Relaxed structures: F-43m HoNiSb(110) on P21/c As2Se3(010)

2 cells of HoNiSb(110) on 1 of As2Se3(010), with [1-10] along [100]; the film is strained by −2.6% and −3.6% in the plane and +2.3% along its normal. The learned potential PET-MAD placed the film on the substrate, for up to three pairs of terminations. DFT then relaxed up to 6 Å on each side of the interface, with the rest of the substrate held and the rest of the film rigid, and the same atoms of each slab alone.

The interface (20 As, 20 Ho, 20 Ni, 20 Sb and 30 Se atoms), relaxed in r2SCAN+rVV10:
110
Lattice="4.3063 0 0 -0.1093 12.1222 0 0 0 60.48" pbc="T T F"
Se 2.314 10.37 7.149
Se 2.379 4.961 7.305
As 3.853 12.05 7.999
As 3.94 3.297 8.141
Se 0.331 7.639 8.198
Se 2.532 1.573 9.138
As 1.745 9.346 9.232
As 1.745 6.024 9.351
Se 0.171 11.004 10.057
Se 0.216 4.325 10.233
Se 4.123 7.921 12.133
Se 4.177 1.185 12.418
As 2.615 6.195 12.981
As 2.608 2.859 13.199
Se 1.805 10.65 13.246
Se 4.013 4.589 14.206
As 0.4 8.92 14.252
As 0.517 0.134 14.471
Se 1.97 7.246 15.033
Se 2.025 1.86 15.318
Se 2.172 10.262 17.124
Se 2.227 4.877 17.409
As 3.68 11.988 17.972
As 3.797 3.203 18.19
Se 0.184 7.533 18.237
Se 2.391 1.472 19.197
As 1.589 9.264 19.243
As 1.582 5.927 19.462
Se 0.02 10.938 20.024
Se 0.074 4.201 20.309
Se 4.123 7.921 22.115
Se 4.177 1.185 22.4
As 2.615 6.195 22.963
As 2.608 2.859 23.181
Se 1.805 10.65 23.228
Se 4.013 4.589 24.188
As 0.4 8.92 24.234
As 0.517 0.134 24.453
Se 1.97 7.246 25.015
Se 2.025 1.86 25.3
Se 2.622 10.792 27.226
Se 2.921 4.85 27.536
As 4.28 0.327 28.114
As 0.057 3.04 28.312
Se 1.115 7.794 28.542
As 2.555 9.571 29.323
As 2.606 6.162 29.559
Se 2.954 1.637 29.672
Se 1.036 4.594 30.735
Se 1.152 11.044 30.785
Ho 3.337 5.376 32.556
Ho 3.292 11.423 32.584
Sb 3.311 8.351 32.815
Ni 1.153 9.766 32.812
Ni 1.226 3.661 32.893
Sb 3.377 2.322 32.968
Ni 3.392 0.622 35.042
Sb 1.184 5.199 34.995
Ni 3.325 6.68 35.002
Ho 1.167 8.233 35.028
Sb 1.139 11.251 34.991
Ho 1.228 2.161 35.11
Sb 3.372 2.154 37.333
Ni 1.203 3.679 37.321
Ho 3.346 5.207 37.273
Sb 3.315 8.211 37.296
Ni 1.152 9.728 37.296
Ho 3.297 11.257 37.279
Ni 3.386 0.628 39.556
Ho 1.224 2.175 39.556
Sb 1.189 5.184 39.555
Ni 3.331 6.689 39.556
Ho 1.169 8.236 39.556
Sb 1.134 11.245 39.555
Sb 3.369 2.153 41.823
Ni 1.206 3.659 41.823
Ho 3.35 5.206 41.824
Sb 3.315 8.214 41.823
Ni 1.151 9.72 41.823
Ho 3.295 11.267 41.824
Ni 3.386 0.628 44.091
Ho 1.224 2.175 44.092
Sb 1.189 5.184 44.091
Ni 3.331 6.689 44.091
Ho 1.169 8.236 44.092
Sb 1.134 11.245 44.091
Sb 3.369 2.153 46.359
Ni 1.206 3.659 46.359
Ho 3.35 5.206 46.36
Sb 3.315 8.214 46.359
Ni 1.151 9.72 46.359
Ho 3.295 11.267 46.36
Ni 3.386 0.628 48.627
Ho 1.224 2.175 48.627
Sb 1.189 5.184 48.627
Ni 3.331 6.689 48.627
Ho 1.169 8.236 48.627
Sb 1.134 11.245 48.627
Sb 3.371 2.162 50.924
Ni 1.206 3.634 50.91
Ho 3.35 5.201 50.901
Sb 3.317 8.223 50.924
Ni 1.151 9.695 50.91
Ho 3.296 11.262 50.901
Ni 3.387 0.565 53.02
Ni 3.333 6.626 53.02
Ho 1.228 2.214 53.232
Ho 1.173 8.275 53.232
Sb 1.183 5.225 53.284
Sb 1.129 11.286 53.284

The strained slab of F-43m HoNiSb(110) alone (20 Ho, 20 Ni and 20 Sb atoms), relaxed in r2SCAN+rVV10:
60
Lattice="4.3063 0 0 -0.1093 12.1222 0 0 0 34.56" pbc="T T F"
Sb 3.373 2.194 6.978
Sb 3.318 8.255 6.978
Ho 3.357 5.241 7.108
Ho 3.302 11.302 7.108
Ni 1.212 3.666 7.302
Ni 1.158 9.727 7.302
Ni 3.398 0.619 9.367
Ho 1.235 2.218 9.35
Sb 1.199 5.242 9.351
Ni 3.343 6.68 9.367
Ho 1.18 8.279 9.35
Sb 1.145 11.303 9.352
Sb 3.381 2.184 11.622
Ni 1.215 3.702 11.631
Ho 3.359 5.232 11.62
Sb 3.326 8.245 11.622
Ni 1.161 9.763 11.631
Ho 3.305 11.293 11.62
Ni 3.397 0.666 13.883
Ho 1.235 2.213 13.884
Sb 1.2 5.221 13.883
Ni 3.342 6.727 13.883
Ho 1.18 8.274 13.884
Sb 1.145 11.282 13.883
Sb 3.38 2.19 16.151
Ni 1.216 3.697 16.151
Ho 3.361 5.243 16.152
Sb 3.325 8.252 16.151
Ni 1.162 9.758 16.151
Ho 3.306 11.304 16.152
Ni 3.397 0.666 18.419
Ho 1.235 2.213 18.419
Sb 1.2 5.221 18.419
Ni 3.342 6.727 18.419
Ho 1.18 8.274 18.419
Sb 1.145 11.282 18.419
Sb 3.38 2.19 20.687
Ni 1.216 3.697 20.687
Ho 3.361 5.243 20.687
Sb 3.325 8.252 20.687
Ni 1.162 9.758 20.687
Ho 3.306 11.304 20.687
Ni 3.397 0.666 22.955
Ho 1.235 2.213 22.955
Sb 1.2 5.221 22.955
Ni 3.342 6.727 22.955
Ho 1.18 8.274 22.955
Sb 1.145 11.282 22.955
Ni 1.217 3.672 25.238
Ho 3.361 5.239 25.229
Ni 1.162 9.733 25.238
Ho 3.307 11.3 25.229
Sb 3.382 2.199 25.252
Sb 3.327 8.26 25.252
Ni 3.398 0.603 27.348
Ni 3.343 6.664 27.348
Ho 1.239 2.252 27.56
Sb 1.194 5.263 27.612
Ho 1.184 8.313 27.56
Sb 1.139 11.324 27.612
